Relaxed surfaces of Rb3Hg2Cl2F5 (I4/mmm)

Miller indices refer to the conventional cell with roughly a = 4.8 Å, c = 24.7 Å. A slab's termination, or an adsorbate's site, needn't be the most stable one. Unless it was free, the lattice is the bulk crystal's, which may come from another functional.

A (001) slab (2 Cl, 5 F, 2 Hg and 3 Rb atoms), relaxed in r2SCAN:
12
Lattice="4.6639 0 0 0 4.6639 0 0 0 25.4067" pbc="T T F"
Cl 0 0 7.962
Rb 2.332 2.332 8.768
Hg 0 0 10.471
F 2.332 0 10.635
F 0 2.332 10.635
F 0 0 12.703
Rb 2.332 2.332 12.703
F 2.332 0 14.772
F 0 2.332 14.772
Hg 0 0 14.936
Rb 2.332 2.332 16.639
Cl 0 0 17.445
